Relaxed crystal structures

Sc3PdH4 (P4/mmm), relaxed in r2SCAN:
{"group": "P4/mmm", "cell": {"a": 3.312, "c": 8.154}, "sites": [["Pd", "1c", 0.5, 0.5, 0], ["Sc", "2g", 0, 0, 0.2055], ["Sc", "1d", 0.5, 0.5, 0.5], ["H", "4i", 0, 0.5, 0.3534]]}

Sc5Pd2H6 (I4/mmm), relaxed in r2SCAN:
{"group": "I4/mmm", "cell": {"a": 3.315, "c": 27.677}, "sites": [["Sc", "2a", 0, 0, 0], ["Pd", "4e", 0, 0, 0.4428], ["Sc", "4e", 0, 0, 0.1198], ["Sc", "4e", 0, 0, 0.2933], ["H", "8g", 0, 0.5, 0.1631], ["H", "4d", 0, 0.5, 0.25]]}

Sc3PdH4 (P4/mmm), relaxed in r2SCAN:
{"group": "P4/mmm", "cell": {"a": 3.327, "c": 16.185}, "sites": [["Sc", "1a", 0, 0, 0], ["Pd", "2h", 0.5, 0.5, 0.0975], ["Sc", "2g", 0, 0, 0.2034], ["Sc", "2h", 0.5, 0.5, 0.3522], ["Sc", "1b", 0, 0, 0.5], ["H", "4i", 0, 0.5, 0.2779], ["H", "4i", 0, 0.5, 0.4255]]}

Sc5PdH4 (P4/mmm), relaxed in r2SCAN:
{"group": "P4/mmm", "cell": {"a": 3.33, "c": 12.768}, "sites": [["Pd", "1c", 0.5, 0.5, 0], ["Sc", "2g", 0, 0, 0.1256], ["Sc", "2h", 0.5, 0.5, 0.3117], ["Sc", "1b", 0, 0, 0.5], ["H", "4i", 0, 0.5, 0.4063]]}

Y3PdH5 (Pmmm), relaxed in r2SCAN:
{"group": "Pmmm", "cell": {"a": 3.66, "b": 3.611, "c": 8.745}, "sites": [["Pd", "1f", 0.5, 0.5, 0], ["H", "1e", 0, 0.5, 0], ["Y", "2q", 0, 0, 0.203], ["Y", "1h", 0.5, 0.5, 0.5], ["H", "2r", 0, 0.5, 0.3513], ["H", "2s", 0.5, 0, 0.3499]]}

Sc7Pd3H8 (P4/mmm), relaxed in r2SCAN:
{"group": "P4/mmm", "cell": {"a": 3.329, "c": 19.39}, "sites": [["Pd", "1c", 0.5, 0.5, 0], ["Sc", "2g", 0, 0, 0.0843], ["Pd", "2h", 0.5, 0.5, 0.1634], ["Sc", "2g", 0, 0, 0.2528], ["Sc", "2h", 0.5, 0.5, 0.3773], ["Sc", "1b", 0, 0, 0.5], ["H", "4i", 0, 0.5, 0.3148], ["H", "4i", 0, 0.5, 0.4379]]}

Sc7Pd3H8 (P63mc), relaxed in r2SCAN:
{"group": "P6_3mc", "cell": {"a": 8.614, "c": 7.004}, "sites": [["Sc", "2b", "1/3", "2/3", 0.03], ["Sc", "6c", 0.1265, 0.8735, 0.1019], ["Sc", "6c", 0.5402, 0.4598, -0.1019], ["Pd", "6c", 0.7877, 0.2123, 0.2338], ["H", "6c", 0.2432, 0.7568, 0.2367], ["H", "2b", "1/3", "2/3", 0.5054], ["H", "2a", 0, 0, 0.0405], ["H", "6c", 0.1646, 0.8354, 0.4932]]}

Sc7Pd3H5 (P63mc), relaxed in r2SCAN:
{"group": "P6_3mc", "cell": {"a": 8.983, "c": 6.368}, "sites": [["Sc", "2b", "1/3", "2/3", 0.03], ["Sc", "6c", 0.1263, 0.8737, 0.1671], ["Sc", "6c", 0.5448, 0.4552, -0.0446], ["Pd", "6c", 0.8046, 0.1954, 0.2627], ["H", "6c", 0.2482, 0.7518, 0.2717], ["H", "2b", "1/3", "2/3", 0.5738], ["H", "2a", 0, 0, 0.1259]]}
